Relaxed surfaces of Sc7Zr11B34HgBi (P3m1)

Miller indices refer to the conventional cell with roughly a = 3.2 Å, c = 68.1 Å. A slab's termination, or an adsorbate's site, needn't be the most stable one. Unless it was free, the lattice is the bulk crystal's, which may come from another functional.

A (10-13) slab (136 B, 4 Bi, 4 Hg, 28 Sc and 44 Zr atoms), relaxed in r2SCAN with the first 122 atoms held:
216
Lattice="3.1687 0 0 1.5843 68.6181 0 0 0 29.5558" pbc="T T F"
B 1.584 49.816 11.742
Zr 3.169 12.386 11.826
B 3.169 42.68 11.801
B 3.169 28.426 11.922
Zr 3.169 58.747 11.9
B 1.584 21.293 11.981
B 1.584 6.997 12.096
Zr 1.584 37.306 12.073
B 3.169 46.218 12.229
B 1.584 53.346 12.169
Sc 3.169 15.906 12.251
B 3.169 31.914 12.343
Sc 3.169 62.17 12.314
B 1.584 24.782 12.403
B 1.584 10.52 12.522
Sc 1.584 40.829 12.499
B 3.169 3.331 12.574
B 1.584 56.87 12.595
Zr 3.169 19.42 12.676
B 3.169 49.706 12.65
B 1.584 28.316 12.83
B 3.169 35.443 12.77
B 1.584 14.052 12.949
Zr 1.584 44.339 12.923
B 3.169 6.885 13.004
B 1.584 60.413 13.023
Sc 3.169 22.928 13.1
B 3.169 53.237 13.077
B 3.169 38.972 13.196
Sc 1.584 1.58 13.284
B 1.584 31.804 13.251
Sc 1.584 47.848 13.347
B 3.169 10.409 13.43
B 1.584 17.54 13.37
Zr 3.169 26.436 13.524
B 3.169 56.761 13.503
Hg 1.584 64.461 13.512
B 3.169 42.461 13.618
Zr 1.584 5.008 13.698
B 1.584 35.334 13.678
B 1.584 21.073 13.797
Zr 1.584 51.37 13.773
B 3.169 13.942 13.857
Sc 3.169 29.95 13.949
B 3.169 60.312 13.932
Bi 1.584 67.527 13.883
B 3.169 45.998 14.045
Zr 1.584 8.542 14.126
B 1.584 38.862 14.104
B 1.584 24.563 14.219
Zr 1.584 54.885 14.198
B 3.169 17.43 14.278
B 3.169 3.126 14.392
Zr 3.169 33.471 14.374
B 1.584 42.351 14.526
B 3.169 49.486 14.467
Zr 1.584 12.057 14.55
B 1.584 28.096 14.646
Zr 1.584 58.418 14.625
B 3.169 20.964 14.705
B 3.169 6.668 14.82
Zr 3.169 36.976 14.798
B 3.169 53.017 14.893
Sc 1.584 15.577 14.976
B 1.584 45.888 14.953
Sc 1.584 61.84 15.038
B 3.169 24.453 15.127
B 1.584 31.585 15.067
B 3.169 10.191 15.246
Sc 3.169 40.5 15.223
B 1.584 3.002 15.299
B 3.169 56.54 15.319
Zr 1.584 19.091 15.4
B 1.584 49.376 15.375
B 1.584 35.114 15.494
B 3.169 27.987 15.554
Zr 3.169 44.01 15.648
B 1.584 6.556 15.728
B 3.169 13.723 15.673
B 3.169 60.084 15.747
Sc 1.584 22.599 15.824
B 1.584 52.907 15.802
B 1.584 38.643 15.92
Sc 3.169 1.251 16.009
B 3.169 31.475 15.976
B 3.169 17.21 16.094
Sc 3.169 47.519 16.072
B 1.584 10.08 16.154
Zr 1.584 26.106 16.248
B 1.584 56.431 16.227
Hg 3.169 64.132 16.237
B 1.584 42.131 16.342
Zr 3.169 4.679 16.423
B 3.169 35.004 16.402
B 3.169 20.744 16.522
Zr 3.169 51.041 16.497
B 1.584 13.613 16.581
Bi 3.169 67.198 16.607
Sc 1.584 29.62 16.673
B 1.584 59.983 16.657
Zr 3.169 8.213 16.85
B 3.169 38.533 16.829
B 1.584 45.669 16.77
B 3.169 24.233 16.943
Zr 3.169 54.556 16.922
B 1.584 17.101 17.003
B 1.584 2.797 17.117
Zr 1.584 33.142 17.098
B 1.584 49.157 17.191
Zr 3.169 11.728 17.275
B 3.169 42.022 17.25
Zr 3.169 58.088 17.349
B 1.584 20.634 17.43
B 3.169 27.767 17.37
B 1.584 6.338 17.545
Zr 1.584 36.647 17.522
B 1.584 52.688 17.618
Sc 3.169 15.248 17.7
B 3.169 45.559 17.678
B 3.169 31.255 17.792
Sc 3.169 61.511 17.763
B 1.584 24.124 17.851
B 1.584 14.637 7.889
B 3.169 39.566 8.128
B 3.169 14.574 8.34
B 1.584 39.501 8.584
B 1.584 21.676 8.74
B 3.169 46.598 8.98
Zr 1.584 12.574 9.119
B 3.169 21.616 9.205
Zr 3.169 37.512 9.364
B 1.584 46.541 9.448
Sc 1.584 16.277 9.587
B 1.584 28.703 9.58
Sc 3.169 41.199 9.828
B 3.169 10.914 9.899
Zr 1.584 19.689 10.004
B 3.169 28.645 10.045
B 1.584 35.84 10.145
B 3.169 14.358 10.218
Zr 3.169 44.617 10.245
B 3.169 57.12 10.208
Sc 1.584 23.303 10.432
B 1.584 39.282 10.464
B 3.169 60.691 10.619
B 1.584 10.685 10.663
B 3.169 17.849 10.708
Sc 3.169 48.223 10.673
B 1.584 57.024 10.711
Zr 1.584 26.717 10.843
B 3.169 35.626 10.907
B 1.584 42.776 10.941
B 1.584 14.241 11.112
B 3.169 21.409 11.083
Zr 3.169 51.675 11.146
B 1.584 60.652 11.133
Sc 1.584 30.337 11.274
B 1.584 46.332 11.331
Zr 3.169 8.794 11.412
B 3.169 39.165 11.36
B 3.169 24.886 11.545
Zr 3.169 55.159 11.506
B 1.584 17.75 11.581
Zr 1.584 33.817 11.68
B 1.584 3.416 12.028
Sc 1.584 40.114 17.895
B 3.169 2.631 18.022
B 1.584 9.869 18.045
B 1.584 56.239 18.049
Zr 3.169 18.815 18.085
B 3.169 49.022 18.088
B 1.584 27.672 18.229
B 3.169 34.821 18.267
Zr 1.584 43.726 18.331
B 3.169 6.233 18.461
Sc 3.169 22.226 18.497
B 3.169 52.618 18.532
B 1.584 59.747 18.488
B 1.584 31.159 18.698
Sc 1.584 47.12 18.732
Sc 1.584 0.887 18.796
B 3.169 9.612 18.809
B 1.584 16.909 18.899
Zr 3.169 25.834 18.929
B 3.169 56.15 18.932
B 1.584 34.605 19.029
Hg 1.584 63.765 19.024
Zr 1.584 4.329 19.102
B 3.169 41.798 19.127
Zr 1.584 50.734 19.238
Sc 3.169 29.245 19.342
B 3.169 16.862 19.379
B 3.169 59.649 19.37
Zr 1.584 7.888 19.575
B 1.584 41.74 19.593
Zr 1.584 54.301 19.614
B 1.584 23.91 19.727
Bi 1.584 66.822 19.715
Zr 3.169 32.927 19.803
B 3.169 2.507 19.875
B 3.169 48.763 19.963
Zr 1.584 57.783 19.988
B 3.169 23.849 20.193
B 3.169 6.013 20.319
B 3.169 52.437 20.423
B 1.584 48.713 20.45
Sc 1.584 61.154 20.507
B 1.584 30.942 20.581
B 1.584 2.361 20.741
B 1.584 52.356 20.927
B 3.169 30.877 21.038
B 1.584 5.753 21.075
Sc 3.169 0.72 21.651
Zr 3.169 4.106 21.793
Hg 3.169 63.464 21.927
Bi 3.169 66.875 22.845

A (01-11) slab (136 B, 4 Bi, 4 Hg, 28 Sc and 44 Zr atoms), relaxed in r2SCAN with the first 100 atoms held:
216
Lattice="3.1687 0 0 -1.5843 68.1777 0 0 0 28.4496" pbc="T T F"
B 1.584 43.361 11.727
B 0 18.573 11.81
B 1.584 39.849 11.868
Sc 0 62.792 11.859
B 0 15.063 11.951
B 1.584 36.298 12.011
Zr 0 59.347 11.998
B 0 11.508 12.094
Zr 0 55.792 12.141
B 0 7.963 12.237
B 1.584 32.746 12.154
B 1.584 29.235 12.296
Zr 0 52.254 12.284
B 0 4.398 12.381
B 1.584 25.678 12.439
Sc 0 48.71 12.427
Bi 0 0.154 12.552
B 1.584 22.167 12.581
Zr 0 45.178 12.569
B 1.584 18.61 12.724
Sc 0 41.645 12.711
Hg 1.584 65.246 12.676
B 1.584 61.172 12.84
B 1.584 15.1 12.865
Zr 0 38.099 12.854
B 1.584 11.544 13.008
Zr 0 34.571 12.996
B 1.584 57.605 12.984
Sc 0 31.027 13.139
B 1.584 54.059 13.127
B 1.584 7.997 13.151
B 1.584 4.421 13.295
Zr 0 27.49 13.282
B 1.584 50.506 13.27
Sc 0 23.96 13.424
B 1.584 46.995 13.411
Zr 0 20.429 13.566
B 1.584 43.434 13.555
Sc 0 16.893 13.708
B 1.584 39.923 13.696
B 1.584 36.372 13.839
B 0 61.217 13.754
Zr 0 13.35 13.851
B 0 57.643 13.898
Zr 0 9.812 13.994
B 1.584 32.82 13.982
B 0 54.096 14.041
Zr 0 6.255 14.137
B 1.584 29.309 14.124
B 0 50.542 14.184
Sc 0 2.806 14.276
B 1.584 25.752 14.267
B 0 47.032 14.325
B 1.584 22.24 14.408
B 0 43.471 14.469
B 1.584 18.684 14.552
B 0 39.96 14.61
Sc 1.584 62.903 14.601
B 1.584 15.174 14.693
Zr 1.584 59.458 14.74
B 1.584 11.619 14.836
B 0 36.409 14.753
B 0 32.856 14.896
Zr 1.584 55.902 14.883
B 1.584 8.073 14.979
B 0 29.346 15.038
Zr 1.584 52.365 15.026
B 1.584 4.509 15.123
B 0 25.789 15.181
Sc 1.584 48.82 15.169
Bi 1.584 0.264 15.294
B 0 22.277 15.322
Zr 1.584 45.288 15.311
Hg 0 65.356 15.418
B 0 18.721 15.466
Sc 1.584 41.756 15.453
B 0 15.21 15.607
Zr 1.584 38.209 15.596
B 0 61.282 15.582
Zr 1.584 34.681 15.738
B 0 57.716 15.726
B 0 11.654 15.75
B 0 8.108 15.893
Sc 1.584 31.137 15.881
B 0 54.17 15.869
B 0 4.531 16.037
Zr 1.584 27.6 16.023
B 0 50.616 16.012
Sc 1.584 24.07 16.166
B 0 47.105 16.153
Zr 1.584 20.539 16.308
B 0 43.545 16.297
B 0 40.034 16.438
Sc 1.584 17.003 16.45
B 1.584 61.327 16.496
Zr 1.584 13.46 16.593
B 0 36.482 16.581
B 1.584 57.753 16.64
Zr 1.584 9.923 16.736
B 0 32.93 16.724
B 1.584 57.425 7.834
B 1.584 46.801 8.321
B 0 57.433 8.328
B 1.584 39.781 8.583
B 1.584 36.099 8.691
B 0 46.817 8.79
B 1.584 29.101 9.029
B 0 39.809 9.071
B 0 36.105 9.195
B 1.584 22.042 9.313
Zr 1.584 59.326 9.271
Zr 1.584 55.671 9.424
B 0 29.118 9.5
B 1.584 15.035 9.571
Zr 1.584 52.137 9.635
B 1.584 11.416 9.663
Sc 1.584 48.673 9.736
B 1.584 7.856 9.816
B 0 22.058 9.783
Zr 1.584 45.038 9.879
B 1.584 4.226 10.007
Sc 1.584 41.627 10.026
B 0 15.059 10.062
Zr 1.584 37.974 10.101
B 0 11.437 10.185
B 0 57.513 10.215
B 0 60.946 10.2
B 0 7.88 10.339
Zr 1.584 34.4 10.307
Sc 1.584 30.971 10.446
B 0 53.923 10.395
B 0 4.243 10.503
Zr 1.584 27.343 10.592
B 0 50.443 10.568
Sc 1.584 23.91 10.731
B 0 46.901 10.677
Zr 1.584 20.282 10.873
B 0 43.336 10.867
Sc 1.584 16.869 11.019
B 0 39.848 10.96
B 1.584 61.102 10.985
Zr 1.584 13.257 11.111
B 0 36.229 11.098
B 1.584 57.543 11.125
Zr 1.584 9.702 11.263
B 0 32.708 11.296
B 1.584 53.969 11.285
Zr 1.584 6.119 11.392
B 0 29.208 11.392
B 1.584 50.459 11.451
Sc 1.584 2.595 11.588
B 0 25.647 11.576
B 1.584 46.921 11.579
B 0 22.144 11.676
B 0 29.422 16.835
B 1.584 54.241 16.784
Zr 1.584 6.391 16.885
B 1.584 50.622 16.918
B 0 25.867 17.011
B 1.584 47.134 17.014
Sc 1.584 2.928 17.094
B 0 22.355 17.124
B 1.584 43.567 17.201
B 0 18.796 17.297
B 1.584 40.031 17.315
Sc 0 63.066 17.32
B 0 15.253 17.431
B 1.584 36.554 17.47
Zr 0 59.607 17.467
B 0 11.729 17.587
B 1.584 32.963 17.632
Zr 0 56.064 17.586
B 0 8.204 17.729
B 1.584 29.458 17.715
Zr 0 52.491 17.779
B 0 4.673 17.902
B 1.584 25.889 17.913
Sc 0 48.841 17.853
B 1.584 22.382 18.002
Zr 0 45.43 18
Sc 0 41.801 18.149
B 1.584 18.812 18.199
Zr 0 38.328 18.241
B 1.584 15.259 18.316
B 1.584 61.415 18.301
Hg 1.584 65.442 18.327
Bi 0 0.419 18.445
Zr 0 34.835 18.442
B 1.584 11.756 18.485
B 1.584 8.247 18.621
Sc 0 31.183 18.566
Zr 0 27.761 18.703
B 1.584 54.352 18.684
B 1.584 4.714 18.788
B 1.584 50.661 18.809
Sc 0 24.121 18.852
Zr 0 20.685 18.991
Sc 0 17.04 19.145
B 1.584 43.656 19.091
B 0 61.576 19.095
B 0 54.353 19.192
Zr 0 13.553 19.251
B 0 50.688 19.298
Zr 0 10.043 19.414
B 1.584 33.045 19.512
Zr 0 6.546 19.554
B 0 43.674 19.561
B 1.584 25.981 19.8
Sc 0 3.215 19.938
B 0 33.054 19.984
B 1.584 18.903 20.085
Sc 1.584 62.812 20.229
B 0 25.998 20.267
B 0 18.922 20.553
Hg 0 65.271 21.23
Bi 1.584 1.032 21.528

A (10-11) slab (136 B, 4 Bi, 4 Hg, 28 Sc and 44 Zr atoms), relaxed in r2SCAN with the first 106 atoms held:
216
Lattice="3.1687 0 0 1.5843 68.1777 0 0 0 28.7342" pbc="T T F"
B 1.584 21.799 11.727
B 3.169 46.59 11.81
Sc 3.169 2.364 11.859
B 1.584 25.31 11.868
Zr 3.169 5.813 11.998
B 1.584 28.867 12.011
B 3.169 50.101 11.951
Zr 3.169 9.37 12.141
B 3.169 53.654 12.094
B 1.584 32.378 12.153
B 3.169 57.2 12.237
Zr 3.169 12.908 12.284
B 1.584 35.93 12.296
Sc 3.169 16.451 12.427
B 1.584 39.481 12.439
B 3.169 60.767 12.381
Hg 3.169 64.841 12.545
Zr 3.169 19.987 12.569
B 1.584 42.993 12.58
Sc 3.169 23.518 12.711
B 1.584 46.553 12.724
Bi 3.169 67.926 12.669
B 1.584 3.993 12.84
Zr 3.169 27.048 12.854
B 1.584 50.063 12.865
B 1.584 7.558 12.984
Sc 3.169 30.585 12.996
B 1.584 53.617 13.008
B 1.584 11.103 13.127
Zr 3.169 34.129 13.139
B 1.584 57.164 13.151
B 1.584 14.658 13.27
Zr 3.169 37.657 13.281
B 1.584 60.738 13.295
B 1.584 18.168 13.411
Sc 3.169 41.203 13.424
B 1.584 21.725 13.555
Zr 3.169 44.736 13.566
B 1.584 25.237 13.696
Sc 3.169 48.268 13.708
B 3.169 3.942 13.754
B 1.584 28.793 13.839
B 3.169 7.518 13.898
Zr 3.169 51.812 13.851
B 3.169 11.065 14.041
B 1.584 32.304 13.981
Zr 3.169 55.35 13.994
B 1.584 35.856 14.124
Zr 3.169 58.905 14.137
B 3.169 14.621 14.184
B 3.169 18.132 14.325
B 1.584 39.408 14.267
Sc 3.169 62.35 14.276
B 1.584 42.919 14.408
B 3.169 21.688 14.469
Sc 1.584 2.253 14.601
B 3.169 25.2 14.61
B 1.584 46.48 14.552
Zr 1.584 5.703 14.74
B 1.584 49.99 14.693
B 3.169 28.757 14.753
B 1.584 53.544 14.836
Zr 1.584 9.26 14.883
B 3.169 32.267 14.895
Zr 1.584 12.798 15.026
B 3.169 35.82 15.038
B 1.584 57.09 14.979
B 1.584 60.656 15.123
Sc 1.584 16.341 15.169
B 3.169 39.371 15.181
Zr 1.584 19.877 15.311
B 3.169 42.882 15.322
Hg 1.584 64.73 15.287
Bi 1.584 67.816 15.411
Sc 1.584 23.407 15.453
B 3.169 46.443 15.466
B 3.169 3.883 15.582
Zr 1.584 26.938 15.596
B 3.169 49.953 15.607
B 3.169 7.447 15.726
Sc 1.584 30.475 15.738
B 3.169 53.507 15.75
B 3.169 10.993 15.869
Zr 1.584 34.018 15.881
B 3.169 57.054 15.893
B 3.169 14.548 16.012
Zr 1.584 37.547 16.023
B 3.169 60.628 16.037
B 3.169 18.058 16.153
Sc 1.584 41.093 16.166
B 3.169 21.614 16.297
Zr 1.584 44.626 16.308
B 3.169 25.126 16.438
B 1.584 3.832 16.496
Sc 1.584 48.157 16.45
B 1.584 7.408 16.64
B 3.169 28.683 16.581
Zr 1.584 51.702 16.593
B 3.169 32.194 16.723
Zr 1.584 55.24 16.736
B 1.584 10.955 16.783
B 1.584 14.511 16.926
B 3.169 35.746 16.866
Zr 1.584 58.795 16.879
B 3.169 39.297 17.009
Sc 1.584 62.24 17.018
B 1.584 7.647 7.812
B 1.584 11.306 7.959
B 1.584 14.953 8.166
B 3.169 7.612 8.311
B 3.169 11.282 8.474
B 1.584 21.927 8.464
B 3.169 14.938 8.654
B 1.584 29.001 8.745
B 3.169 21.907 8.934
B 3.169 28.981 9.216
B 1.584 39.614 9.176
Zr 1.584 5.757 9.281
Zr 1.584 9.423 9.379
Zr 1.584 13.041 9.541
B 1.584 46.672 9.451
B 3.169 39.588 9.649
Sc 1.584 16.669 9.76
B 1.584 57.25 9.831
Zr 1.584 20.053 9.886
B 3.169 46.652 9.922
Sc 1.584 23.683 10.023
B 1.584 60.919 10.002
B 3.169 4.193 10.222
B 3.169 7.597 10.211
Zr 1.584 27.124 10.161
Sc 1.584 30.754 10.304
B 3.169 57.203 10.342
B 3.169 11.199 10.37
B 3.169 14.816 10.542
Zr 1.584 34.223 10.494
B 3.169 60.902 10.501
Zr 1.584 37.721 10.573
B 3.169 18.286 10.745
Sc 1.584 41.367 10.735
B 3.169 21.849 10.824
Zr 1.584 44.799 10.874
B 1.584 4.054 11.009
B 3.169 25.351 11.004
Sc 1.584 48.425 11.012
B 1.584 7.575 11.121
B 3.169 28.918 11.108
Zr 1.584 51.906 11.208
B 1.584 11.171 11.275
B 3.169 32.452 11.278
Zr 1.584 55.409 11.288
B 1.584 14.761 11.443
B 3.169 35.93 11.404
Zr 1.584 59.012 11.375
B 3.169 39.523 11.531
B 1.584 18.25 11.623
Sc 1.584 62.546 11.584
B 3.169 43.025 11.716
B 1.584 18.012 17.057
B 1.584 21.575 17.159
B 3.169 42.814 17.153
B 1.584 25.076 17.341
B 3.169 46.366 17.256
Sc 3.169 2.072 17.351
B 1.584 28.643 17.44
B 3.169 49.861 17.439
Zr 3.169 5.555 17.472
Zr 3.169 9.158 17.548
B 1.584 32.124 17.628
B 3.169 53.464 17.607
Zr 3.169 12.689 17.681
B 3.169 57.01 17.725
B 1.584 35.742 17.782
Sc 3.169 16.178 17.868
B 1.584 39.268 17.868
B 3.169 60.539 17.879
Zr 3.169 19.806 18.004
Sc 3.169 23.242 18.141
B 1.584 42.765 18.054
B 1.584 46.331 18.135
Hg 3.169 64.603 18.104
B 1.584 3.756 18.304
Zr 3.169 26.87 18.288
B 1.584 49.808 18.341
Sc 3.169 30.276 18.416
B 1.584 53.443 18.51
Zr 3.169 33.923 18.635
B 1.584 56.99 18.612
Bi 3.169 67.712 18.617
Zr 3.169 37.501 18.718
B 1.584 60.509 18.766
Sc 3.169 40.932 18.853
B 1.584 17.954 18.952
Zr 3.169 44.564 18.992
B 3.169 3.625 19.089
Sc 3.169 47.955 19.119
B 1.584 25.014 19.233
B 3.169 17.934 19.424
Zr 3.169 51.612 19.353
B 1.584 32.011 19.515
Zr 3.169 55.208 19.45
Zr 3.169 58.702 19.535
B 3.169 24.992 19.703
B 1.584 35.712 19.688
Sc 3.169 62.096 19.777
B 1.584 42.707 19.943
B 3.169 31.999 20.003
B 3.169 35.677 20.191
B 1.584 49.693 20.226
Sc 1.584 2.403 20.31
B 3.169 42.688 20.412
B 1.584 53.408 20.405
B 3.169 49.681 20.712
B 3.169 53.365 20.911
Hg 1.584 64.474 21.016
Bi 0 -0.006 21.684

A (01-16) slab (136 B, 4 Bi, 4 Hg, 28 Sc and 44 Zr atoms), relaxed in r2SCAN with the first 121 atoms held:
216
Lattice="3.1687 0 0 0 70.084 0 0 0 29.3804" pbc="T T F"
B 0 32.106 11.722
Zr 1.584 59.452 11.7
Zr 1.584 12.127 11.846
B 0 39.446 11.83
B 1.584 43.077 11.894
Sc 0 23.093 12.018
B 1.584 50.385 12.009
B 0 54.057 12.063
B 1.584 3.061 12.155
B 0 6.741 12.206
Zr 1.584 34.06 12.191
B 0 61.406 12.169
B 0 14.081 12.315
B 1.584 17.71 12.378
Zr 0 45.023 12.364
B 1.584 25.016 12.495
B 0 28.691 12.548
Zr 1.584 55.993 12.536
Zr 1.584 8.686 12.677
B 0 35.991 12.665
B 1.584 39.661 12.719
Zr 0 19.658 12.849
B 1.584 46.97 12.835
B 0 50.6 12.898
B 0 3.262 13.047
Sc 1.584 30.613 13.024
B 0 57.937 13.007
B 1.584 61.629 13.056
B 0 10.622 13.15
B 1.584 14.295 13.204
Sc 0 41.587 13.195
Bi 1.584 69.016 13.153
B 1.584 21.6 13.32
B 0 25.231 13.384
Zr 1.584 52.552 13.368
Zr 1.584 5.225 13.514
B 0 32.536 13.5
B 1.584 36.206 13.554
Sc 0 63.448 13.557
Sc 0 16.218 13.68
B 1.584 43.507 13.672
B 0 47.185 13.724
B 0 54.487 13.841
Zr 1.584 27.172 13.856
B 1.584 58.152 13.896
Hg 1.584 66.014 13.878
B 0 7.173 13.984
B 1.584 10.836 14.04
Zr 0 38.137 14.029
B 1.584 18.14 14.157
B 0 21.814 14.21
Sc 1.584 49.104 14.201
Sc 1.584 1.87 14.325
B 0 29.121 14.326
B 1.584 32.751 14.389
Zr 0 60.097 14.367
Zr 0 12.772 14.513
B 1.584 40.091 14.497
B 0 43.721 14.561
Sc 1.584 23.738 14.686
B 0 51.03 14.677
B 1.584 54.702 14.73
B 0 3.706 14.822
B 1.584 62.051 14.836
B 1.584 7.386 14.874
Zr 0 34.705 14.858
B 1.584 14.725 14.982
B 0 18.355 15.046
Zr 1.584 45.668 15.032
B 0 25.661 15.162
B 1.584 29.335 15.215
Zr 0 56.638 15.203
Zr 0 9.33 15.345
B 1.584 36.636 15.332
B 0 40.306 15.387
Zr 1.584 20.303 15.516
B 0 47.615 15.502
B 1.584 51.245 15.566
B 1.584 3.906 15.715
Sc 0 31.257 15.691
B 1.584 58.581 15.675
B 0 62.274 15.723
B 1.584 11.267 15.818
Bi 0 69.66 15.82
B 0 14.94 15.871
Sc 1.584 42.232 15.862
B 0 22.244 15.988
Zr 0 53.197 16.035
B 1.584 25.875 16.051
Zr 0 5.87 16.181
B 1.584 33.18 16.168
B 0 36.851 16.222
Sc 1.584 64.093 16.225
Sc 1.584 16.863 16.347
B 0 44.151 16.339
B 1.584 47.83 16.391
Zr 0 27.817 16.523
B 1.584 55.132 16.509
Hg 0 66.659 16.546
B 0 58.797 16.564
B 1.584 7.818 16.651
B 0 11.481 16.707
Zr 1.584 38.782 16.696
B 0 18.784 16.824
B 1.584 22.459 16.877
Sc 0 49.749 16.869
Sc 0 2.514 16.992
B 1.584 29.765 16.993
Zr 1.584 60.741 17.035
B 0 33.395 17.057
Zr 1.584 13.417 17.18
B 0 40.736 17.165
B 1.584 44.366 17.228
B 1.584 51.675 17.344
Sc 0 24.382 17.353
B 0 55.347 17.398
B 1.584 4.35 17.49
B 0 8.03 17.541
Zr 1.584 35.35 17.526
B 0 62.696 17.504
B 0 15.37 17.649
B 1.584 45.79 7.878
Zr 1.584 51.334 8.116
B 0 45.897 8.332
B 1.584 20.417 8.354
B 0 53.058 8.618
B 0 20.516 8.805
Sc 1.584 47.916 8.892
B 0 6.038 8.956
Sc 1.584 22.589 9.328
B 0 27.989 9.341
B 1.584 6.18 9.431
B 0 49.81 9.38
B 1.584 53.398 9.351
B 1.584 38.945 9.517
Zr 0 33.451 9.589
B 1.584 28.097 9.807
Zr 1.584 44.363 9.751
B 0 2.462 9.854
Zr 0 55.35 9.859
Zr 0 8.184 10.015
B 1.584 13.594 9.993
B 0 24.283 10.007
B 0 39.039 9.983
B 1.584 35.183 10.071
Zr 1.584 18.987 10.232
B 0 46.347 10.17
B 1.584 50.009 10.234
B 1.584 2.572 10.335
Sc 0 30.073 10.388
B 1.584 57.144 10.418
B 0 13.689 10.464
B 1.584 9.91 10.599
Sc 1.584 41.032 10.574
B 0 20.971 10.654
B 1.584 24.57 10.711
Zr 0 4.599 10.827
B 0 35.502 10.83
Zr 0 51.912 10.757
B 1.584 31.937 10.87
Sc 1.584 15.672 11.055
B 0 42.881 11.054
B 1.584 46.541 11.05
B 0 57.496 11.147
Zr 0 26.485 11.177
B 1.584 53.855 11.163
B 1.584 6.581 11.292
Zr 1.584 37.423 11.335
B 0 10.194 11.35
B 0 17.52 11.541
B 1.584 21.168 11.526
Sc 0 48.464 11.518
Sc 0 1.153 11.713
B 1.584 28.5 11.66
Zr 0 46.344 17.647
B 1.584 18.98 17.706
B 1.584 26.334 17.833
B 0 29.936 17.85
B 0 51.808 17.877
Zr 1.584 57.231 17.876
Zr 1.584 10.019 18.006
B 0 37.321 18.044
B 1.584 40.905 18.024
Zr 0 20.971 18.134
Sc 1.584 31.795 18.327
B 0 4.565 18.358
B 0 59.233 18.42
B 1.584 62.927 18.394
B 1.584 15.537 18.508
Sc 0 42.8 18.505
B 0 11.916 18.552
B 0 26.663 18.607
Zr 1.584 6.515 18.75
B 1.584 37.635 18.806
Bi 1.584 0.322 18.852
B 0 33.787 18.908
Sc 0 64.792 18.854
Sc 0 17.431 18.991
Zr 1.584 28.378 19.119
B 1.584 44.809 19.067
B 1.584 59.589 19.154
B 1.584 12.246 19.291
Zr 0 39.372 19.294
B 1.584 33.885 19.376
Hg 1.584 67.314 19.378
B 1.584 19.437 19.549
B 0 44.917 19.522
Zr 0 61.369 19.715
Sc 1.584 3.313 19.767
Zr 0 14.006 19.777
B 0 19.547 20.008
B 1.584 63.379 20.154
B 0 63.695 20.892
Bi 0 1.483 21.767
Sc 1.584 65.139 21.755
Hg 0 67.774 22.243
